Relaxed structures from a DFT study of the reaction Ru(dmbd)(CO)3 → Ru(dmbd)(CO)2* + CO* (dissociative adsorption; dmbd = 2,3-dimethylbutadiene) on bare W(110)

They can include metastable forms and reference structures, such as a clean host or a free molecule. Learned potentials proposed many of the starting structures, and made any amorphous part.

A slab (C9H10O3RuW64), relaxed in r2SCAN+rVV10 with the first 32 atoms held:
87
Lattice="10.9511 0 0 -3.6504 10.3248 0 0 0 27.5" pbc="T T F"
W 0.913 1.291 6
W 3.65 1.291 6
W 6.388 1.291 6
W 9.126 1.291 6
W 0 3.872 6
W 2.738 3.872 6
W 5.475 3.872 6
W 8.213 3.872 6
W -0.913 6.453 6
W 1.825 6.453 6
W 4.563 6.453 6
W 7.301 6.453 6
W -1.825 9.034 6
W 0.913 9.034 6
W 3.65 9.034 6
W 6.388 9.034 6
W 0 0 8.235
W 2.738 0 8.235
W 5.476 0 8.235
W 8.213 0 8.235
W -0.913 2.581 8.235
W 1.825 2.581 8.235
W 4.563 2.581 8.235
W 7.301 2.581 8.235
W -1.825 5.162 8.235
W 0.913 5.162 8.235
W 3.65 5.162 8.235
W 6.388 5.162 8.235
W -2.738 7.744 8.235
W 0 7.744 8.235
W 2.738 7.744 8.235
W 5.475 7.744 8.235
W 0.895 1.256 10.446
W 4.583 6.472 10.446
W 6.379 9.01 10.447
W 3.65 1.292 10.534
W 6.366 1.315 10.486
W 9.125 1.279 10.487
W -0.008 3.875 10.49
W 2.765 3.897 10.45
W 5.479 3.888 10.471
W 8.233 3.862 10.492
W -0.899 6.438 10.49
W 7.319 6.441 10.481
W 1.834 6.457 10.485
W -1.834 9.025 10.477
W 0.887 9.044 10.482
W 3.634 9.045 10.472
W 1.765 2.625 12.545
W 7.304 2.568 12.632
W 6.387 5.149 12.623
W 3.698 5.203 12.636
W -2.723 7.744 12.624
W 0.01 7.749 12.626
W 5.478 7.743 12.595
W 2.74 7.76 12.611
W 4.542 10.315 12.61
W 7.28 10.268 12.647
W 10.008 2.55 12.743
W -1.764 5.119 12.659
W 0.92 5.204 12.74
W 1.866 10.283 12.704
W 4.586 2.617 12.837
W -0.964 10.302 12.799
C 2.926 3.677 14.029
C 1.2 1.146 14.064
C 4.486 0.973 14.309
O -0.126 1.168 14.385
O 2.465 4.917 14.369
O 5.305 0.148 14.831
Ru 2.812 1.899 14.959
H 0.952 3.714 16.174
C 1.453 2.796 16.462
H -0.214 9.913 16.565
C 2.838 0.486 16.677
H 0.796 1.999 16.785
H 4.431 4.317 16.838
H 2.82 5.04 16.84
H 1.798 0.324 16.931
C 2.789 2.904 16.94
C 3.521 1.675 17.06
H 5.532 2.481 17.072
H 5.431 0.721 17.196
C 3.422 4.229 17.242
C 4.956 1.655 17.488
H 3.486 4.354 18.327
H 5 1.734 18.579

A slab (C9H10O3RuW64), relaxed in r2SCAN+rVV10 with the first 32 atoms held:
87
Lattice="10.9511 0 0 -3.6504 10.3248 0 0 0 27.5" pbc="T T F"
W 0.913 1.291 6
W 3.65 1.291 6
W 6.388 1.291 6
W 9.126 1.291 6
W 0 3.872 6
W 2.738 3.872 6
W 5.476 3.872 6
W 8.213 3.872 6
W -0.913 6.453 6
W 1.825 6.453 6
W 4.563 6.453 6
W 7.301 6.453 6
W -1.825 9.034 6
W 0.913 9.034 6
W 3.65 9.034 6
W 6.388 9.034 6
W 0 0 8.235
W 2.738 0 8.235
W 5.476 0 8.235
W 8.213 0 8.235
W -0.913 2.581 8.235
W 1.825 2.581 8.235
W 4.563 2.581 8.235
W 7.301 2.581 8.235
W -1.825 5.162 8.235
W 0.913 5.162 8.235
W 3.65 5.162 8.235
W 6.388 5.162 8.235
W -2.738 7.744 8.235
W 0 7.744 8.235
W 2.738 7.744 8.235
W 5.476 7.744 8.235
W 0.91 1.29 10.476
W 3.652 1.293 10.479
W 6.38 1.296 10.482
W 9.125 1.29 10.475
W -0.001 3.873 10.475
W 2.745 3.866 10.482
W 5.475 3.87 10.481
W 8.214 3.871 10.478
W -0.912 6.453 10.481
W 1.825 6.452 10.474
W 4.564 6.454 10.477
W 7.3 6.452 10.481
W -1.825 9.036 10.478
W 0.914 9.033 10.474
W 3.653 9.034 10.473
W 6.389 9.035 10.481
W 8.212 0.001 12.637
W -0.914 2.584 12.641
W 1.808 2.577 12.619
W 7.314 2.588 12.629
W -1.822 5.164 12.645
W 0.915 5.161 12.644
W 3.652 5.178 12.628
W 6.396 5.173 12.636
W -0.002 7.738 12.641
W 2.739 7.74 12.635
W 5.475 7.747 12.644
W 8.212 7.741 12.647
W -0.919 10.314 12.629
W 1.823 10.307 12.624
W 7.298 10.323 12.647
W 4.563 2.58 12.72
O 4.457 2.569 15.049
H 1.883 9.184 15.439
H 0.119 8.109 15.679
C 3.98 1.946 15.911
H 6.582 0.125 16.097
O 0.539 0.287 16.08
C 2.352 9.56 16.352
C 1.582 0.553 16.468
H -1.283 7.797 16.707
C -0.205 7.957 16.711
H 3.061 8.796 16.688
H 0.266 7.036 17.071
Ru 3.276 0.908 17.306
C 1.366 9.851 17.438
C 0.165 9.098 17.609
H 6.036 1.296 18.104
C 5.21 0.632 18.332
C 2.675 2.285 18.501
H -1.677 9.053 18.717
C -0.702 9.525 18.673
O 2.361 3.098 19.24
H 5.01 0.522 19.39
H -0.291 9.782 19.641

A slab (C9H10O3RuW64), relaxed in r2SCAN+rVV10 with the first 32 atoms held:
87
Lattice="10.9511 0 0 -3.6504 10.3248 0 0 0 27.5" pbc="T T F"
W 0.913 1.291 6
W 3.65 1.291 6
W 6.388 1.291 6
W 9.126 1.291 6
W 0 3.872 6
W 2.738 3.872 6
W 5.475 3.872 6
W 8.213 3.872 6
W -0.913 6.453 6
W 1.825 6.453 6
W 4.563 6.453 6
W 7.301 6.453 6
W -1.825 9.034 6
W 0.913 9.034 6
W 3.65 9.034 6
W 6.388 9.034 6
W 0 0 8.235
W 2.738 0 8.235
W 5.476 0 8.235
W 8.213 0 8.235
W -0.913 2.581 8.235
W 1.825 2.581 8.235
W 4.563 2.581 8.235
W 7.301 2.581 8.235
W -1.825 5.162 8.235
W 0.913 5.162 8.235
W 3.65 5.162 8.235
W 6.388 5.162 8.235
W -2.738 7.744 8.235
W 0 7.744 8.235
W 2.738 7.744 8.235
W 5.475 7.744 8.235
W 6.403 1.334 10.441
W 4.561 6.486 10.445
W 0.929 1.273 10.485
W 3.644 1.291 10.492
W 9.123 1.306 10.495
W 0.017 3.852 10.497
W 2.739 3.856 10.489
W 5.484 3.895 10.477
W 8.22 3.883 10.457
W -0.924 6.429 10.455
W 1.827 6.451 10.518
W 7.292 6.459 10.474
W -1.826 9.012 10.471
W 0.906 9.013 10.465
W 3.643 9.042 10.483
W 6.385 9.041 10.479
W 5.54 0.051 12.58
W 10.031 2.557 12.623
W 9.088 5.142 12.617
W 6.394 5.18 12.61
W 5.43 7.745 12.626
W 8.21 7.735 12.626
W -3.633 10.313 12.641
W 4.592 10.293 12.631
W 4.565 2.613 12.687
W 0.81 5.095 12.671
W 3.632 5.191 12.699
W -0.051 7.711 12.677
W 2.73 7.763 12.739
W -0.976 10.279 12.706
W 1.861 2.507 12.785
W 7.295 2.605 12.76
C 2.482 4.385 14.047
C 0.662 9.347 13.967
C 5.796 1.849 14.31
O 1.192 8.119 14.358
O 1.443 3.857 14.582
Ru 4.137 0.894 14.802
O 6.927 2.133 14.823
H 0.989 0.183 16.249
H 2.995 3.2 16.21
H 0.983 1.953 16.264
H -1.467 8.761 16.322
C 3.596 2.326 16.416
H 2.057 9.516 16.435
C 5.118 0.092 16.567
H 0.147 8.11 16.626
C 1.412 1.066 16.728
C 2.908 1.105 16.659
C 0.056 10.246 16.737
H 4.549 2.532 16.887
C -0.558 8.889 16.91
H 5.646 0.911 17.04
H 1.105 1.054 17.78
H -0.818 8.744 17.964

A slab (C9H10O3RuW64), relaxed in r2SCAN+rVV10 with the first 32 atoms held:
87
Lattice="10.9511 0 0 -3.6504 10.3248 0 0 0 27.5" pbc="T T F"
W 0.913 1.291 6
W 3.65 1.291 6
W 6.388 1.291 6
W 9.126 1.291 6
W 0 3.872 6
W 2.738 3.872 6
W 5.475 3.872 6
W 8.213 3.872 6
W -0.913 6.453 6
W 1.825 6.453 6
W 4.563 6.453 6
W 7.301 6.453 6
W -1.825 9.034 6
W 0.913 9.034 6
W 3.65 9.034 6
W 6.388 9.034 6
W 0 0 8.235
W 2.738 0 8.235
W 5.476 0 8.235
W 8.213 0 8.235
W -0.913 2.581 8.235
W 1.825 2.581 8.235
W 4.563 2.581 8.235
W 7.301 2.581 8.235
W -1.825 5.162 8.235
W 0.913 5.162 8.235
W 3.65 5.162 8.235
W 6.388 5.162 8.235
W -2.738 7.744 8.235
W 0 7.744 8.235
W 2.738 7.744 8.235
W 5.475 7.744 8.235
W 6.359 1.261 10.439
W 8.228 3.907 10.447
W -0.901 6.478 10.448
W 0.892 9.015 10.448
W 0.894 1.299 10.49
W 3.642 1.279 10.478
W 9.129 1.288 10.492
W 0.001 3.881 10.488
W 2.756 3.852 10.485
W 5.476 3.87 10.527
W 1.843 6.439 10.476
W 4.593 6.439 10.489
W 7.318 6.465 10.468
W -1.842 9.048 10.481
W 3.64 9.028 10.485
W 6.372 9.05 10.492
W 2.732 0.014 12.625
W 7.36 2.548 12.557
W 1.835 2.595 12.632
W -1.807 5.221 12.643
W 0.934 5.168 12.615
W -0.001 7.745 12.598
W 2.739 7.719 12.61
W 5.464 7.747 12.631
W 8.204 7.737 12.623
W 1.778 10.286 12.641
W 10.89 0.05 12.659
W -0.869 2.605 12.747
W 3.607 5.189 12.723
W 4.544 10.284 12.736
W 4.562 2.525 12.782
W 6.414 5.194 12.816
C 6.166 1.527 14.031
C 8.025 3.912 14.008
O 6.631 0.281 14.368
O 9.324 3.994 14.404
C 4.973 4.661 14.378
O 3.902 5.123 14.86
Ru 6.336 3.316 14.972
H 3.965 2.532 16.424
H 8.582 1.178 16.456
H 8.245 4.774 16.535
H 5.004 0.37 16.597
C 4.901 3.037 16.641
H 9.425 2.718 16.655
C 7.294 4.284 16.703
H 6.743 0.17 16.829
C 6.033 2.221 16.909
C 7.311 2.871 16.911
C 8.598 2.111 17.02
C 5.876 0.751 17.129
H 4.787 4.022 17.072
H 6.531 4.904 17.157
H 8.797 1.865 18.068
H 5.708 0.59 18.199

A slab (C9H10O3RuW64), relaxed in r2SCAN+rVV10 with the first 32 atoms held:
87
Lattice="10.9511 0 0 -3.6504 10.3248 0 0 0 27.5" pbc="T T F"
W 0.913 1.291 6
W 3.65 1.291 6
W 6.388 1.291 6
W 9.126 1.291 6
W 0 3.872 6
W 2.738 3.872 6
W 5.475 3.872 6
W 8.213 3.872 6
W -0.913 6.453 6
W 1.825 6.453 6
W 4.563 6.453 6
W 7.301 6.453 6
W -1.825 9.034 6
W 0.913 9.034 6
W 3.65 9.034 6
W 6.388 9.034 6
W 0 0 8.235
W 2.738 0 8.235
W 5.476 0 8.235
W 8.213 0 8.235
W -0.913 2.581 8.235
W 1.825 2.581 8.235
W 4.563 2.581 8.235
W 7.301 2.581 8.235
W -1.825 5.162 8.235
W 0.913 5.162 8.235
W 3.65 5.162 8.235
W 6.388 5.162 8.235
W -2.738 7.744 8.235
W 0 7.744 8.235
W 2.738 7.744 8.235
W 5.475 7.744 8.235
W 6.357 1.265 10.442
W -0.904 6.475 10.447
W 0.899 1.305 10.481
W 3.654 1.277 10.484
W 9.123 1.294 10.49
W -0.01 3.88 10.493
W 2.749 3.861 10.475
W 5.48 3.873 10.523
W 8.212 3.886 10.481
W 1.838 6.445 10.472
W 4.591 6.44 10.484
W 7.322 6.456 10.467
W -1.833 9.048 10.48
W 0.903 9.019 10.454
W 3.636 9.027 10.474
W 6.388 9.037 10.476
W 2.717 0.016 12.614
W 7.31 2.437 12.649
W 1.823 2.607 12.627
W 0.936 5.175 12.61
W -2.732 7.73 12.625
W 0.001 7.744 12.599
W 5.501 7.738 12.624
W 2.748 7.764 12.619
W 4.617 10.282 12.626
W 10.933 0.046 12.652
W 4.535 2.602 12.73
W -1.813 5.224 12.655
W 3.596 5.229 12.713
W 1.81 10.294 12.718
W -0.889 2.6 12.755
W 6.415 5.177 12.809
C 7.994 3.866 13.991
C 5.83 1.578 14.231
O 9.302 3.986 14.381
C 4.946 4.729 14.389
O 5.644 0.398 14.742
O 3.885 5.221 14.856
Ru 6.271 3.383 14.997
H 7.922 5.301 16.361
H 4.071 2.359 16.565
C 7.059 4.687 16.595
H 8.863 1.856 16.715
C 4.899 3.045 16.705
H 9.428 3.525 16.843
H 7.129 0.54 16.939
C 7.301 3.334 16.972
H 4.612 4.037 17.029
H 6.197 5.227 16.967
C 6.158 2.476 17.052
H 5.395 0.483 17.249
C 8.687 2.815 17.203
C 6.306 1.04 17.446
H 8.841 2.672 18.278
H 6.506 1.006 18.523

A slab (C9H10O3RuW64), relaxed in r2SCAN+rVV10 with the first 32 atoms held:
87
Lattice="10.9511 0 0 -3.6504 10.3248 0 0 0 27.5" pbc="T T F"
W 0.913 1.291 6
W 3.65 1.291 6
W 6.388 1.291 6
W 9.126 1.291 6
W 0 3.872 6
W 2.738 3.872 6
W 5.476 3.872 6
W 8.213 3.872 6
W -0.913 6.453 6
W 1.825 6.453 6
W 4.563 6.453 6
W 7.301 6.453 6
W -1.825 9.034 6
W 0.913 9.034 6
W 3.65 9.034 6
W 6.388 9.034 6
W 0 0 8.235
W 2.738 0 8.235
W 5.476 0 8.235
W 8.213 0 8.235
W -0.913 2.581 8.235
W 1.825 2.581 8.235
W 4.563 2.581 8.235
W 7.301 2.581 8.235
W -1.825 5.162 8.235
W 0.913 5.162 8.235
W 3.65 5.162 8.235
W 6.388 5.162 8.235
W -2.738 7.744 8.235
W 0 7.744 8.235
W 2.738 7.744 8.235
W 5.476 7.744 8.235
W 0.913 1.292 10.482
W 3.651 1.291 10.479
W 6.389 1.288 10.475
W 9.127 1.291 10.475
W -0.001 3.871 10.475
W 2.735 3.871 10.476
W 5.477 3.874 10.477
W 8.207 3.877 10.48
W 4.57 6.448 10.481
W -0.912 6.453 10.477
W 1.825 6.455 10.475
W 7.3 6.452 10.48
W -1.826 9.033 10.481
W 0.913 9.034 10.481
W 3.65 9.033 10.476
W 6.388 9.036 10.478
W 0 0.003 12.644
W 1.821 2.58 12.646
W 4.558 2.57 12.629
W 7.301 2.563 12.621
W 10.034 2.583 12.642
W -1.81 5.168 12.628
W 0.912 5.165 12.64
W 3.633 5.157 12.621
W 0.004 7.746 12.644
W 2.74 7.742 12.644
W -2.73 7.754 12.636
W 5.476 7.758 12.629
W -0.912 10.323 12.649
W 1.825 10.32 12.644
W 4.563 10.324 12.644
W 6.387 5.162 12.709
O 6.344 5.092 15.055
C 5.771 4.42 15.814
O 2.123 2.751 16.09
C 3.192 2.984 16.418
O 6.431 0.826 16.586
C 5.871 1.809 16.747
Ru 4.918 3.429 17.159
H 4.107 6.161 17.67
H 6.433 6.584 17.931
C 4.167 5.221 18.206
H 7.552 5.355 18.53
H 3.257 4.948 18.727
C 6.593 5.837 18.708
C 5.447 4.869 18.751
C 4.402 2.714 19.184
H 7.74 3.4 19.296
C 5.575 3.541 19.262
H 4.534 1.666 19.428
H 3.433 3.113 19.457
H 6.886 1.915 19.728
H 6.655 6.367 19.664
C 6.865 3.002 19.806
H 6.95 3.256 20.867

A slab (C9H10O3RuW64), relaxed in r2SCAN+rVV10 with the first 32 atoms held:
87
Lattice="10.9511 0 0 -3.6504 10.3248 0 0 0 27.5" pbc="T T F"
W 0.913 1.291 6
W 3.65 1.291 6
W 6.388 1.291 6
W 9.126 1.291 6
W 0 3.872 6
W 2.738 3.872 6
W 5.475 3.872 6
W 8.213 3.872 6
W -0.913 6.453 6
W 1.825 6.453 6
W 4.563 6.453 6
W 7.301 6.453 6
W -1.825 9.034 6
W 0.913 9.034 6
W 3.65 9.034 6
W 6.388 9.034 6
W 0 0 8.235
W 2.738 0 8.235
W 5.476 0 8.235
W 8.213 0 8.235
W -0.913 2.581 8.235
W 1.825 2.581 8.235
W 4.563 2.581 8.235
W 7.301 2.581 8.235
W -1.825 5.162 8.235
W 0.913 5.162 8.235
W 3.65 5.162 8.235
W 6.388 5.162 8.235
W -2.738 7.744 8.235
W 0 7.744 8.235
W 2.738 7.744 8.235
W 5.475 7.744 8.235
W 2.723 3.829 10.441
W 0.914 9.002 10.445
W 0.906 1.28 10.457
W 3.642 1.268 10.477
W 6.387 1.306 10.489
W 9.109 1.31 10.497
W 0.004 3.856 10.495
W 5.482 3.872 10.491
W 8.197 3.889 10.485
W -0.91 6.446 10.479
W 1.833 6.446 10.483
W 4.57 6.475 10.465
W 7.302 6.475 10.47
W -1.816 9.029 10.473
W 3.648 9.036 10.518
W 6.399 9.059 10.454
W 0.038 0.02 12.616
W -0.905 2.605 12.622
W 3.587 5.112 12.58
W 0.884 5.194 12.632
W 9.108 5.174 12.641
W 0.045 7.743 12.626
W -2.734 7.752 12.625
W -0.918 10.307 12.61
W 8.316 0.068 12.671
W 4.56 2.55 12.687
W 6.451 5.208 12.705
W 2.746 7.725 12.74
W 5.526 7.777 12.676
W 1.843 10.296 12.7
W 1.83 2.558 12.759
W 7.265 2.655 12.785
C 6.645 0.775 14.047
C 4.816 6.14 13.968
C 3.328 3.316 14.308
O 4.286 7.369 14.358
O 7.684 1.305 14.581
O 2.197 3.032 14.821
Ru 4.986 4.269 14.802
H 6.126 1.96 16.209
H 8.135 4.968 16.227
H 8.141 3.199 16.274
H 6.937 6.726 16.312
C 5.527 2.835 16.416
H 3.42 5.973 16.444
C 4.008 5.071 16.572
H 5.328 7.376 16.647
C 6.217 4.054 16.658
C 7.713 4.095 16.724
C 5.42 5.239 16.74
H 4.573 2.63 16.887
C 6.037 6.594 16.914
H 3.479 4.25 17.041
H 8.024 4.125 17.774
H 6.314 6.731 17.964

A slab (C9H10O3RuW64), relaxed in r2SCAN+rVV10 with the first 32 atoms held:
87
Lattice="10.9511 0 0 -3.6504 10.3248 0 0 0 27.5" pbc="T T F"
W 0.913 1.291 6
W 3.65 1.291 6
W 6.388 1.291 6
W 9.126 1.291 6
W 0 3.872 6
W 2.738 3.872 6
W 5.475 3.872 6
W 8.213 3.872 6
W -0.913 6.453 6
W 1.825 6.453 6
W 4.563 6.453 6
W 7.301 6.453 6
W -1.825 9.034 6
W 0.913 9.034 6
W 3.65 9.034 6
W 6.388 9.034 6
W 0 0 8.235
W 2.738 0 8.235
W 5.476 0 8.235
W 8.213 0 8.235
W -0.913 2.581 8.235
W 1.825 2.581 8.235
W 4.563 2.581 8.235
W 7.301 2.581 8.235
W -1.825 5.162 8.235
W 0.913 5.162 8.235
W 3.65 5.162 8.235
W 6.388 5.162 8.235
W -2.738 7.744 8.235
W 0 7.744 8.235
W 2.738 7.744 8.235
W 5.475 7.744 8.235
W 0.897 1.266 10.449
W 2.714 3.831 10.441
W 4.586 6.487 10.436
W 3.647 1.266 10.476
W 6.371 1.302 10.502
W 9.099 1.32 10.489
W 0.003 3.859 10.503
W 5.479 3.871 10.509
W 8.202 3.901 10.46
W -0.885 6.447 10.49
W 1.825 6.446 10.488
W 7.311 6.475 10.466
W -1.808 9.023 10.477
W 0.93 9.016 10.488
W 3.66 9.038 10.51
W 6.398 9.06 10.457
W 3.642 5.158 12.528
W 9.988 2.569 12.614
W 9.126 5.139 12.631
W -2.718 7.748 12.623
W 0.063 7.698 12.65
W -0.893 10.306 12.626
W 7.291 10.322 12.61
W 5.457 -0.001 12.705
W 1.817 2.513 12.661
W 0.891 5.124 12.738
W 6.447 5.237 12.708
W 2.765 7.722 12.713
W 5.54 7.742 12.678
W 4.618 10.306 12.657
W 4.488 2.528 12.756
W 7.231 2.646 12.786
C 6.965 1.172 14.045
C 4.863 6.163 14.023
C 3.09 3.677 14.06
O 1.778 3.783 14.395
O 4.31 7.376 14.381
O 6.854 0.004 14.552
Ru 4.838 4.302 14.798
H 5.654 1.774 16.105
C 5.155 2.704 16.341
H 7.795 2.748 16.327
H 8 4.499 16.293
H 3.426 6.066 16.484
H 7.038 6.38 16.539
C 3.901 5.095 16.576
C 5.974 3.82 16.664
H 5.492 7.218 16.723
H 4.167 2.591 16.771
C 7.462 3.683 16.775
C 5.318 5.087 16.791
H 3.266 4.32 16.987
C 6.074 6.355 17.047
H 7.743 3.675 17.834
H 6.258 6.459 18.121

A slab (C9H10O3RuW64), relaxed in r2SCAN+rVV10 with the first 32 atoms held:
87
Lattice="10.9511 0 0 -3.6504 10.3248 0 0 0 27.5" pbc="T T F"
W 0.913 1.291 6
W 3.65 1.291 6
W 6.388 1.291 6
W 9.126 1.291 6
W 0 3.872 6
W 2.738 3.872 6
W 5.476 3.872 6
W 8.213 3.872 6
W -0.913 6.453 6
W 1.825 6.453 6
W 4.563 6.453 6
W 7.301 6.453 6
W -1.825 9.034 6
W 0.913 9.034 6
W 3.65 9.034 6
W 6.388 9.034 6
W 0 0 8.235
W 2.738 0 8.235
W 5.476 0 8.235
W 8.213 0 8.235
W -0.913 2.581 8.235
W 1.825 2.581 8.235
W 4.563 2.581 8.235
W 7.301 2.581 8.235
W -1.825 5.162 8.235
W 0.913 5.162 8.235
W 3.65 5.162 8.235
W 6.388 5.162 8.235
W -2.738 7.744 8.235
W 0 7.744 8.235
W 2.738 7.744 8.235
W 5.476 7.744 8.235
W 0.903 1.286 10.442
W 4.576 6.463 10.401
W 3.638 1.249 10.451
W 6.377 1.295 10.495
W 9.115 1.303 10.494
W 0.013 3.866 10.502
W 2.729 3.861 10.474
W 5.491 3.885 10.488
W 8.22 3.899 10.474
W -0.895 6.445 10.495
W 1.836 6.445 10.489
W 7.306 6.471 10.487
W -1.831 9.016 10.493
W 0.914 9.012 10.453
W 3.632 9.049 10.49
W 6.391 9.052 10.467
W 4.464 2.542 12.615
W 10.003 2.567 12.638
W -1.782 5.169 12.636
W 3.732 5.266 12.602
W 0.062 7.716 12.639
W 2.733 7.769 12.637
W 5.485 7.766 12.64
W -0.893 10.309 12.581
W 0.004 0.043 12.67
W 8.237 0.011 12.663
W 1.822 2.542 12.68
W 7.289 2.589 12.727
W 6.42 5.18 12.732
W -2.649 7.733 12.699
W 5.475 0.022 12.809
W 0.918 5.133 12.764
C 3.232 3.834 14.004
C 6.568 8.673 13.997
C 5.932 1.837 14.172
O 1.919 3.732 14.418
O 7.618 9.12 14.573
O 5.76 0.643 14.74
Ru 5.224 3.721 14.692
H 6.715 6.261 15.31
C 6.424 5.311 15.747
H 4.643 7.259 15.726
H 3.218 6.254 16.011
H 7.25 4.747 16.162
C 5.12 5.256 16.32
C 4.234 6.464 16.349
C 5.566 2.903 16.711
C 4.666 3.988 16.819
H 5.182 1.908 16.902
H 6.63 3.021 16.88
H 2.541 4.417 16.86
H 2.977 2.753 17.253
C 3.282 3.794 17.356
H 4.17 6.836 17.377
H 3.274 4.04 18.423
